Relaxed surfaces of MnSnO3 (R3c)

Miller indices refer to the conventional cell with roughly a = 5.3 Å, c = 14.2 Å. A slab's termination, or an adsorbate's site, needn't be the most stable one. Unless it was free, the lattice is the bulk crystal's, which may come from another functional.

A (0001) slab (6 Mn, 18 O and 6 Sn atoms, net moment 2 μB), relaxed in r2SCAN+U with the first 10 atoms held:
30
Lattice="5.3931 0 0 -2.6965 4.6705 0 0 0 27.6238" pbc="T T F"
Sn 0 3.114 11.831
O 0.688 1.459 12.815
O -1.777 3.346 12.815
O 1.089 4.537 12.815
Mn 2.697 1.557 13.447
Sn 0 0 14.177
O 1.777 0.232 15.16
O 4.304 1.423 15.16
O 2.009 3.016 15.16
Mn 0 3.114 15.792
Sn 2.739 4.556 7.076
O 1.01 1.388 8.158
O 3.668 2.967 8.175
O 0.876 4.574 8.195
Mn 0.026 3.017 8.984
Sn 2.71 1.459 9.274
O 1.553 2.949 10.332
O -0.888 1.805 10.364
O -0.678 4.599 10.507
Mn 2.702 4.652 11.1
Sn 2.669 1.559 16.553
O 0.814 1.749 17.398
O -1.798 3.114 17.544
O 0.804 4.596 17.541
Mn 2.598 4.584 18.622
Sn -0.07 3.043 18.809
O 4.575 1.36 19.651
O -1.186 4.503 19.672
O 1.622 3.16 19.83
Mn 2.601 1.474 20.033

A (11-20) slab (8 Mn, 24 O and 8 Sn atoms), relaxed in r2SCAN+U:
40
Lattice="5.6306 0 0 0.4651 7.7829 0 0 0 24.5485" pbc="T T F"
O 4.982 7.385 7.237
O 1.164 4.23 7.465
O 2.617 1.954 7.589
Mn 0.518 2.228 8.091
Mn 0.57 6.066 8.066
Sn 2.983 0.092 8.301
Sn 2.894 3.858 8.374
O 3.033 5.844 8.838
O 1.011 0.327 9.041
O 4.656 3.244 9.216
O 1.864 3.202 10.005
O 3.805 0.347 10.124
O 5.794 5.808 10.198
Sn 5.848 3.902 10.917
Mn 3.583 6.1 10.902
Sn 0.554 7.758 10.877
Mn 3.352 2.16 11.02
O 5.54 1.912 11.561
O 3.988 4.24 11.817
O 2.137 7.13 11.994
O 4.953 7.13 12.555
O 1.172 4.24 12.732
O 2.725 1.912 12.988
Mn 0.537 2.16 13.529
Sn 3.033 3.902 13.631
Mn 0.768 6.1 13.646
Sn 3.37 7.758 13.671
O 0.99 0.347 14.425
O 2.979 5.808 14.35
O 4.68 3.202 14.543
O 1.84 3.244 15.332
O 3.826 0.327 15.507
O 5.849 5.844 15.71
Sn 0.168 0.092 16.247
Sn 5.709 3.858 16.175
Mn 3.333 2.228 16.457
Mn 3.385 6.066 16.482
O 5.432 1.954 16.96
O 3.979 4.23 17.083
O 2.167 7.386 17.312

A (11-23) slab (10 Mn, 30 O and 10 Sn atoms, net moment 2 μB), relaxed in r2SCAN+U with the first 15 atoms held:
50
Lattice="5.6306 0 0 2.5827 8.9769 0 0 0 25.6053" pbc="T T F"
O 4.672 0.034 10.765
O 5.553 3.402 10.912
Mn 3.318 3.905 11.452
Sn 3.066 0.738 11.816
O 1.198 1.415 12.53
Mn 6.133 6.335 12.621
O 2.737 7.071 12.677
O 4.013 2.187 12.902
O 1.856 4.428 12.879
Sn 5.881 3.168 12.985
O 4.672 4.894 13.103
O 5.553 8.262 13.25
Mn 3.318 8.765 13.79
Sn 3.066 5.598 14.154
O 6.829 6.275 14.868
Sn 5.646 0.138 7.108
O 3.799 0.753 7.909
O 4.247 3.859 8.149
O 5.037 6.297 8.11
Mn 3.294 5.586 8.198
O 1.005 1.545 8.275
Sn 2.806 2.445 8.417
O 1.771 4.336 8.394
O 2.49 7.385 8.514
Mn 5.86 7.976 9.046
Sn 5.708 4.841 9.441
Mn 0.499 1.457 10.325
O 3.774 5.524 10.28
O 2.727 2.237 10.395
O 4.425 8.561 10.502
O 6.576 6.322 10.551
Sn 2.816 7.288 10.666
Mn 3.652 2.162 14.926
O 5.782 2.976 15.066
O 4.883 0.345 15.231
O 4.006 7.036 15.239
Sn 5.868 8.021 15.294
O 2.117 0.806 15.352
O 3.021 4.058 15.466
Mn 6.451 4.837 16.406
Sn 0.62 1.502 16.526
O 5.582 7.807 17.298
Mn 3.861 6.924 17.443
O 4.402 2.108 17.475
Sn 3.363 3.912 17.461
O 1.583 2.964 17.585
O 4.857 5.235 17.609
O 2.397 5.741 17.691
O 3.042 8.77 17.748
Mn 4.162 0.151 18.111

A (01-12) slab (6 Mn, 18 O and 6 Sn atoms, net moment 0.5 μB), relaxed in r2SCAN+U with the first 10 atoms held:
30
Lattice="5.3931 0 0 0 5.6306 0 0 0 24.3821" pbc="T T F"
O 4.706 0.154 11.031
O 3.384 2.97 11.031
Mn 2.697 0.735 11.299
Mn 0 3.551 11.299
O 1.089 2.089 12.358
O 1.607 4.904 12.358
Sn 0 0.483 13
Sn 2.697 3.298 13
O 3.616 1.43 13.351
O 4.474 4.246 13.351
O 1.967 2.516 7.245
O 0.829 5.415 7.267
Mn 0.154 3.407 7.443
Mn 2.57 0.646 7.547
O 4.287 1.837 8.36
O 3.726 4.719 8.36
Sn 0.004 0.248 9.084
Sn 2.687 3.084 9.088
O 1.779 1.177 9.549
O 0.875 3.961 9.511
O 0.722 0.39 14.913
O 1.975 3.206 14.913
Mn 2.743 0.986 15.227
Mn 5.346 3.801 15.227
O 4.29 2.337 16.35
O 3.8 5.152 16.35
Sn 0.102 0.726 16.849
Sn 2.595 3.542 16.849
O 1.777 1.735 17.299
O 0.92 4.55 17.3
